Relaxed structures: amorphous In79W13Si8 oxide

A learned potential made each cell by melting and quenching, and DFT then relaxed it at 0 K.

A cell of the glass, with its volume free (In30O66Si3W5), relaxed in r2SCAN+rVV10:
104
Lattice="11.3295 0 0 0 11.3295 0 0 0 11.3295" pbc="T T T"
O 10.72 0.466 0.185
O 1.226 4.579 0.218
In 9.249 2.284 0.458
In 8.054 5.828 0.536
In 6.011 2.736 0.59
O 7.749 3.805 0.635
O 10.125 5.405 0.624
O 1.606 1.787 0.776
O 6.439 7.085 0.901
In 1.655 8.985 0.866
O 7.369 1.014 1.02
In 2.645 5.943 0.972
O 3.547 7.978 1.337
O 9.213 9.372 1.32
In 3.399 1 1.421
O 0.953 7.153 1.382
O 5.817 10.023 1.695
In 0.995 3.413 2.01
In 7.407 8.553 2.062
O 10.371 2.622 2.165
O 2.995 4.223 2.152
O 5.01 2.008 2.308
O 0.605 10.07 2.44
In 10.654 6.475 2.466
O 8.492 6.591 2.516
O 2.926 10.632 2.486
In 6.514 0.366 3.041
In 4.32 8.989 3.051
In 9.987 9.863 3.273
O 2.064 1.688 3.389
O 0.397 4.923 3.363
O 6.046 7.934 3.664
O 7.942 10.076 3.671
W 1.454 11.308 3.65
In 3.989 3.445 3.765
O 10.632 7.983 3.901
O 5.699 4.588 3.993
O 10.988 0.363 4.058
O 7.79 1.649 4.073
In 9.749 2.209 4.063
In 7.104 6.081 4.091
O 5.076 10.576 4.221
O 3.469 7.792 4.814
O 8.227 4.441 4.931
O 4.907 2.049 5.046
O 2.179 10.604 5.081
In 6.674 3.061 5.155
In 6.798 9.257 5.288
O 2.782 4.138 5.43
In 0.739 4.658 5.38
O 7.877 7.456 5.462
O 10.659 3.116 5.6
In 9.879 7.636 5.782
In 4.174 0.274 5.925
O 10.019 9.763 5.923
O 10.719 5.857 6.332
O 2.638 1.616 6.462
W 3.402 7.374 6.549
O 6.027 10.692 6.539
In 9.275 4.393 6.686
Si 2.714 3.164 6.792
O 4.555 6.1 7.044
O 1.762 6.891 7.078
O 11.234 0.811 7.161
O 7.004 2.658 7.217
O 8.66 0.188 7.386
O 1.312 3.741 7.436
W 10.731 10.491 7.439
O 3.863 8.79 7.522
O 0.973 9.584 7.611
O 7.134 8.516 7.72
O 3.913 3.479 7.883
O 8.046 5.568 7.906
O 9.733 7.78 7.971
O 9.377 2.855 8.083
O 3.906 0.022 8.199
W 7.984 1.525 8.289
In 5.846 10.01 8.438
In 0.061 2.529 8.526
W 7.969 7.183 8.659
In 0.389 7.398 8.704
O 6.367 0.806 9.029
In 4.825 5.119 8.993
In 4.479 1.833 9.062
In 2.604 10.026 9.138
O 10.244 10.199 9.146
O 11.207 5.581 9.414
O 6.22 6.686 9.392
O 1.232 1.179 9.522
O 8.704 1.264 9.982
O 1.615 8.399 10.034
O 5.454 3.457 10.054
O 4.608 9.557 10.126
O 7.355 9.792 10.174
O 8.652 7.197 10.323
O 10.638 3.269 10.465
O 3.748 6.069 10.521
Si 11.127 4.804 10.805
In 9.182 10.457 10.883
Si 0.92 0.743 11.044
In 4.981 7.694 10.953
O 4.582 1.121 11.082
O 1.962 10.782 11.16
In 6.056 10.971 11.205

A cell of the glass, with its volume free (In30O66Si3W5), relaxed in r2SCAN+rVV10:
104
Lattice="11.1712 0 0 0 11.1712 0 0 0 11.1712" pbc="T T T"
O 9.378 5.952 0.13
In 7.311 6.486 0.225
O 0.454 7.581 0.228
In 5.369 3.943 0.418
In 9.175 3.877 0.487
O 3.097 4.177 0.507
O 4.526 0.072 0.559
W 2.833 0.485 0.857
O 1.89 10.153 0.867
O 8.511 1.859 0.959
O 0.256 4.452 1.253
In 9.941 7.866 1.308
W 9.491 0.263 1.474
O 5.797 5.674 1.535
O 7.732 10.648 1.565
O 7.968 7.774 1.702
W 1.911 4.733 1.767
O 5.067 8.7 1.889
O 10.96 1.245 2.128
O 5.37 2.793 2.224
O 2.396 6.395 2.192
In 6.813 1.325 2.314
O 10.149 9.865 2.369
O 2.792 1.179 2.521
O 8.529 4.292 2.505
In 4.434 6.921 2.725
In 6.95 9.091 2.924
O 10.836 7.264 3.081
O 2.131 3.727 3.236
In 6.777 5.087 3.425
O 5.789 11.036 3.442
O 8.62 0.969 3.47
In 1.024 0.654 3.642
In 4.054 3.046 3.911
O 4.585 5.078 3.901
O 6.33 7.112 3.911
O 1.947 9.815 4.014
In 9.122 2.884 4.051
In 11.028 9.056 4.128
O 7.067 3.346 4.564
O 3.604 7.698 4.571
O 10.636 4.075 4.729
In 10.515 6.116 4.695
O 7.949 9.12 4.781
Si 5.386 0.171 4.967
Si 3.051 9.15 5.017
O 4.643 1.593 5.235
O 1.615 1.777 5.182
O 10.849 10.905 5.176
O 4.325 10.153 5.374
O 1.534 5.857 5.651
O 8.606 6.08 5.699
In 8.701 10.844 5.719
In 1.238 3.762 5.763
In 3.806 5.822 5.783
O 10.767 7.925 5.793
O 6.668 0.344 5.948
In 6.82 7.573 5.89
O 3.357 3.748 5.965
O 9.047 1.806 6.143
In 7.039 2.445 6.383
O 2.461 8.962 6.54
O 5.688 5.868 6.667
In 0.891 0.644 6.786
In 1.09 7.378 7.067
Si 8.912 5.684 7.259
In 3.832 2.27 7.396
O 5.843 8.797 7.362
O 0.556 2.842 7.521
O 2.775 0.482 7.56
O 8.399 4.14 7.56
O 8.727 9.842 7.603
In 4.047 9.886 7.737
O 10.441 5.936 7.775
O 5.795 2.944 7.938
O 2.994 6.396 7.92
In 9.716 2.425 8.098
O 7.861 6.577 8.151
O 5.152 0.516 8.253
O 10.876 0.556 8.435
In 6.43 4.934 8.475
O 7.94 1.45 8.714
O 0.64 8.428 8.814
In 7.434 8.66 8.77
O 2.942 3.59 8.866
In 10.193 9.935 9.094
W 6.4 0.983 9.443
W 3.035 5.503 9.482
In 1.084 3.002 9.614
O 3.606 9.51 9.74
O 4.806 5.029 9.79
O 1.207 5.225 9.788
In 10.605 6.657 9.779
O 10.254 3.13 10.01
O 9.2 8.352 10.016
O 6.718 10.509 10.115
O 6.21 7.711 10.176
In 1.932 8.608 10.521
O 7.234 4.481 10.562
O 5.799 2.065 10.709
O 3.155 6.872 10.655
O 2.133 1.593 10.822
O 10.053 10.95 11.04
In 5.182 9.224 11.099

A cell of the glass, with its volume free (In30O66Si3W5), relaxed in r2SCAN+rVV10:
104
Lattice="11.1909 0 0 0 11.1909 0 0 0 11.1909" pbc="T T T"
Si 2.285 7.999 0.121
In 5.538 1.449 0.217
O 4.296 3.122 0.246
O 8.953 7.756 0.276
O 9.499 5.13 0.439
O 6.803 5.786 0.459
O 7.34 0.393 0.659
In 4.564 5.169 0.679
O 2.887 6.662 0.801
In 0.006 0.515 1.004
O 3.573 0.489 0.971
In 7.727 9.596 1.058
O 10.087 9.889 1.123
W 8.355 6.3 1.179
O 1.9 9.155 1.215
In 10.021 3.316 1.35
In 2.754 2.507 1.669
O 0.814 3.641 1.903
In 1.628 5.558 2.246
O 7.181 7.887 2.164
O 4.778 9.116 2.247
O 3.398 4.434 2.319
O 5.666 1.632 2.396
O 8.147 3.333 2.377
O 1.471 0.874 2.509
O 5.059 6.355 2.474
In 0.057 8.789 2.492
In 7.899 1.283 2.563
O 10.06 1.428 2.571
In 3.039 10.443 2.592
O 0.013 6.74 2.693
O 8.595 5.938 2.937
O 8.014 10.474 3.084
W 5.573 7.902 3.268
O 9.616 8.622 3.842
O 1.491 9.577 3.783
O 3.421 2.354 3.894
W 5.122 1.558 4.137
In 7.548 4.438 4.111
O 4.417 11.083 4.075
In 0.27 1.507 4.192
In 4.345 5.065 4.195
O 2.456 6.109 4.204
O 5.718 3.511 4.311
Si 8.324 9.48 4.324
In 9.996 6.589 4.555
O 6.858 8.75 4.592
O 6.935 1.278 4.686
O 6.256 6.121 4.704
O 4.343 8.011 4.658
In 2.209 8.102 4.977
O 9.329 4.636 5.166
O 0.926 3.348 5.277
O 9.888 1.652 5.57
O 1.591 0.64 5.762
O 0.471 7.109 5.766
O 8.677 10.163 5.782
In 2.714 2.477 5.984
In 1.566 5.364 6.046
O 4.606 1.677 6.114
O 3.501 4.489 6.12
O 8.804 7.316 6.067
In 8.133 0.934 6.323
In 6.751 7.417 6.314
In 10.301 3.444 6.548
O 2.291 9.305 6.716
Si 1.537 10.749 7.012
In 9.516 8.841 7.296
O 0 10.492 7.509
O 5.24 6.839 7.616
In 4.748 0.49 7.712
O 0.385 4.664 7.711
O 5.131 9.656 7.708
O 8.615 2.795 7.765
O 6.917 0.685 7.937
O 2.483 6.507 7.919
O 5.723 3.546 7.964
In 4.171 5.058 8.071
In 3.666 8.283 8.064
O 7.523 8.28 8.141
O 2.528 0.246 8.159
O 0.142 2.202 8.257
O 2.817 3.273 8.323
O 10.421 7.742 8.729
W 7.287 3.542 8.802
O 7.692 5.26 9
In 0.643 6.338 8.97
In 6.841 10.097 9.059
In 10.394 0.608 9.176
W 1.343 3.106 9.335
O 9.071 10.241 9.274
In 6.49 7.015 9.579
O 4.858 0.329 9.775
O 4.778 5.809 9.929
O 3.101 8.783 10.101
O 1.062 4.612 10.247
In 2.831 10.988 10.297
O 7.081 2.791 10.379
In 10.481 8.948 10.405
O 0.653 10.722 10.378
O 1.877 1.962 10.587
O 6.497 8.845 10.664
O 0.825 7.506 10.756
O 10.332 1.954 10.898

A cell of the glass, with its volume free (In30O66Si3W5), relaxed in r2SCAN+rVV10:
104
Lattice="11.0724 0 0 0 11.0724 0 0 0 11.0724" pbc="T T T"
O 7.111 1.745 0.144
O 8.159 4.316 0.076
W 4.913 5.76 0.156
In 8.309 6.557 0.208
O 2.488 10.379 0.246
Si 0.003 2.218 0.451
W 6.937 9.975 0.529
In 10.358 9.889 0.635
In 1.248 4.917 0.653
In 2.073 8.216 0.666
O 4.054 1.94 0.983
O 7.025 8.315 1.012
O 9.745 2.303 1.37
O 8.571 10.557 1.492
In 2.439 0.817 1.619
O 1.252 2.587 1.551
In 5.858 1.771 1.895
O 5.094 6.073 1.868
O 1.835 6.407 2.011
O 0.281 8.55 2.025
In 8.76 4.032 2.09
O 5.996 10.752 2.096
O 10.791 4.763 2.23
O 8.215 6.032 2.248
O 3.495 8.435 2.208
O 0.162 0.184 2.383
In 9.249 0.835 2.849
O 7.547 2.483 2.857
O 3.039 4.368 3.055
In 0.041 6.702 3.129
In 3.525 6.652 3.259
In 4.756 9.573 3.336
O 2.865 10.823 3.325
In 0.587 3.185 3.64
In 0.865 9.825 3.656
O 4.686 1.85 3.837
O 5.65 4.454 3.895
In 7.092 6.194 3.98
O 5.847 7.84 3.967
W 4.126 3.555 4.2
O 7.728 0.354 4.381
O 8.569 4.387 4.441
O 10.037 1.951 4.538
O 0.988 7.95 4.639
O 2.218 2.512 4.747
O 9.484 6.727 4.785
O 9.756 9.732 4.76
O 0.189 4.854 4.859
In 7.837 2.451 4.959
In 3.013 0.522 5.271
Si 9.741 5.162 5.315
O 3.659 6.873 5.251
Si 8.34 10.3 5.372
O 4.108 9.677 5.456
O 1.178 10.617 5.627
O 3.845 4.168 5.89
O 7.375 9.134 5.875
O 6.618 5.99 6.141
In 5.507 7.914 6.113
In 10.437 8.173 6.063
In 2.487 8.314 6.241
O 6.34 2.614 6.304
In 10.769 0.799 6.483
O 8.791 0.04 6.773
O 9.392 5.012 6.873
O 3.482 1.55 6.984
In 2.213 3.279 7.074
O 0.223 2.608 7.208
In 5.546 4.415 7.178
In 5.428 1.127 7.471
O 0.875 7.809 7.466
O 3.806 7.519 7.742
O 9.238 8.12 7.776
In 7.951 6.304 7.939
O 5.798 10.317 7.892
O 1.246 4.876 8.005
In 7.753 9.609 8.098
O 6.475 7.848 8.168
O 0.432 11.016 8.282
O 3.881 4.294 8.477
In 10.44 4.051 8.555
O 2.958 10.004 8.626
O 6.974 4.541 8.679
In 2.664 6.094 8.843
O 5.738 2.308 9.12
O 8.785 2.602 9.091
In 4.74 8.829 9.108
In 10.767 7.602 9.275
O 9.473 5.851 9.404
W 1.702 10.901 9.536
O 2.417 1.529 9.634
W 7.337 3.105 9.998
O 7.992 10.145 10.097
In 3.946 2.869 10.169
O 0.701 9.281 10.2
O 1.239 6.61 10.38
O 0.153 3.507 10.522
O 6.376 6.43 10.452
O 3.875 7.234 10.49
O 5.367 10 10.694
O 0.151 0.755 10.851
O 3.211 4.751 10.99
O 9.606 8.053 10.975
O 5.614 4.028 11.071

A cell of the glass, with its volume free (In30O66Si3W5), relaxed in r2SCAN+rVV10:
104
Lattice="11.2631 0 0 0 11.2631 0 0 0 11.2631" pbc="T T T"
In 5.011 1.851 0.001
O 11.151 4.659 0.212
O 2.447 6.953 0.169
In 6.656 4.375 0.275
O 0.021 10.777 0.304
O 5.048 8.731 0.359
O 10.249 7.398 0.56
O 3.186 1.069 0.688
O 0.807 2.062 0.711
O 8.598 5.087 0.729
O 5.754 0.006 0.893
O 8.693 9.651 1.222
O 8.741 1.424 1.281
W 10.196 5.822 1.344
In 3.826 10.214 1.387
W 5.51 7.184 1.462
O 5.908 2.618 1.792
O 5.643 5.356 1.941
In 10.046 11.241 2.011
In 2.001 7.304 2.172
O 0.476 5.995 2.348
In 0.289 3.005 2.531
O 4.068 7.397 2.482
O 6.726 7.992 2.455
O 2.137 9.337 2.501
O 9.864 4.237 2.837
In 6.115 0.705 2.869
O 9.235 6.63 2.97
O 0.067 1.122 3.204
In 8.611 8.719 3.215
O 4.448 10.651 3.353
In 5.768 3.873 3.453
O 1.667 3.888 3.729
O 10.153 9.974 3.656
Si 9.014 5.243 3.824
O 7.442 4.953 4.032
O 7.152 10.493 4.004
O 2.366 6.541 4.337
In 2.77 9.868 4.394
O 6.079 2.023 4.53
O 4.07 3.91 4.618
O 9.064 1.668 4.836
In 5.914 8.977 4.907
W 2.433 4.924 5.04
In 10.687 0.257 5.058
O 7.917 7.97 5.054
O 9.591 5.187 5.332
O 5.318 7.012 5.311
O 1.297 10.708 5.443
In 7.47 0.549 5.721
In 4.513 2.297 6.048
In 6.94 6.004 6.048
O 4.017 9.261 5.966
In 8.969 3.2 6.159
O 0.929 4.811 6.163
O 5.505 0.417 6.499
O 2.478 2.104 6.464
O 9.168 10.69 6.474
O 7.134 4.031 6.587
O 3.406 5.262 6.608
In 8.711 8.737 6.859
In 4.078 7.313 7.028
O 6.619 9.473 6.995
O 11.216 1.248 7.123
In 10.481 5.925 7.107
O 10.875 8.013 7.078
In 1.855 0.2 7.288
O 8.392 6.756 7.473
O 8.019 1.684 7.56
In 1.013 3.128 7.583
O 10.223 3.794 7.706
O 4.824 2.94 7.972
O 5.594 6.087 8.034
O 1.762 9.455 7.991
W 5.205 10.426 7.96
O 3.682 0.065 8.232
In 9.619 0.587 8.349
Si 0.31 8.843 8.314
In 6.776 3.116 8.483
O 4.589 8.789 8.63
In 3.953 4.705 8.736
O 2.861 6.702 8.74
O 10.428 9.948 8.763
O 1.949 4.09 9.165
O 10.65 5.924 9.17
In 7.16 6.744 9.239
O 1.361 1.051 9.442
O 6.054 11.025 9.395
O 7.702 4.672 9.565
In 9.746 4.205 9.816
O 0.545 8.141 9.775
In 2.841 8.467 9.89
O 8.022 8.521 9.883
O 9.699 2.155 10.05
In 1.258 5.899 10.059
O 8.569 11.215 10.271
O 4.902 3.793 10.51
O 7.11 2.224 10.563
In 9.93 9.17 10.716
Si 8.518 1.444 10.953
O 2.536 10.2 10.964
W 1.491 0.618 11.137
O 6.142 6.495 11.077
In 6.949 9.89 11.07

A cell of the glass, with its volume free (In30O66Si3W5), relaxed in r2SCAN+rVV10:
104
Lattice="11.0189 0 0 0 11.0189 0 0 0 11.0189" pbc="T T T"
O 4.222 4.474 0.09
O 3.065 1.668 0.459
O 10.641 4.404 0.55
O 5.866 1.902 0.725
O 7.078 9.153 0.771
O 9.577 1.848 0.882
In 2.306 3.531 1.086
O 4.699 10.61 1.057
O 7.905 3.914 1.281
W 0.036 6.331 1.28
In 0.351 0.843 1.424
O 1.783 5.574 1.405
O 6.204 5.936 1.368
O 9.149 6.401 1.392
O 4.039 7.977 1.368
In 6.793 0.17 1.536
O 2.165 10.587 1.549
Si 3.5 0.563 1.564
In 5.641 3.635 1.71
In 3.798 6.006 1.879
O 0.594 7.911 1.905
Si 8.772 2.705 1.993
In 5.936 8.204 2.217
O 1.19 2.42 2.437
O 3.751 3.934 2.601
O 7.732 1.655 2.707
In 7.78 5.674 2.852
O 10.788 10.499 2.884
In 1.67 9.246 3.036
O 3.819 1.073 3.099
O 6.281 10.012 3.193
O 10.883 5.606 3.255
O 8.836 8.701 3.271
O 9.462 3.327 3.352
O 6.461 4.061 3.617
O 6.567 7.071 3.812
O 3.921 6.33 3.925
In 2.363 2.388 4.17
W 9.831 9.681 4.302
O 3.247 9.417 4.372
In 5.023 10.836 4.534
In 7.741 2.707 4.715
W 10.316 4.764 4.744
O 8.565 5.423 4.733
O 0.523 9.052 4.897
O 9.023 0.146 4.962
In 5.188 5.012 4.988
O 1.099 0.962 5.136
O 0.86 3.728 5.102
O 6.438 1.253 5.34
O 3.727 3.494 5.547
In 3.613 7.638 5.471
In 7.179 7.769 5.6
O 9.07 8.666 5.878
O 9.369 3.291 6.074
O 10.672 5.86 6.106
O 6.124 9.557 6.111
In 1.974 10.366 6.122
O 3.875 0.487 6.197
O 5.359 6.752 6.335
O 6.47 3.823 6.383
O 2.378 6.345 6.462
In 5.032 2.252 6.726
In 7.729 10.957 6.719
In 10.969 1.746 6.767
In 2.104 4.396 6.765
O 3.143 8.863 7.151
O 7.811 6.476 7.282
In 9.701 7.267 7.386
O 1.789 2.561 7.527
O 9.379 0.751 7.723
In 4.746 10.147 7.741
In 8.035 4.157 7.756
O 1.17 0.059 7.916
O 6.116 0.78 7.896
O 0.276 8.229 8.015
O 7.939 9.447 8.315
In 5.938 6.934 8.386
In 2.143 7.228 8.36
O 0.98 5.369 8.481
O 10.423 3.027 8.832
O 4.491 3.13 8.8
O 3.906 5.893 8.829
O 5.394 8.754 9.246
In 2.214 1.499 9.304
O 7.659 2.77 9.303
O 9.236 5.203 9.254
O 3.899 0.18 9.406
O 6.229 5.068 9.398
In 0.49 9.745 9.394
Si 4.623 4.608 9.537
In 9.241 1.436 9.736
In 5.878 1.605 9.75
W 0.007 4.474 9.747
O 7.616 7.383 9.947
O 2.143 8.573 9.974
W 7.966 9.183 10.098
O 1.554 3.438 10.165
O 7.601 0.114 10.42
O 0.329 0.614 10.355
O 0.106 6.573 10.525
O 9.696 9.247 10.48
In 3.91 9.278 10.678
In 7.815 5.488 10.838
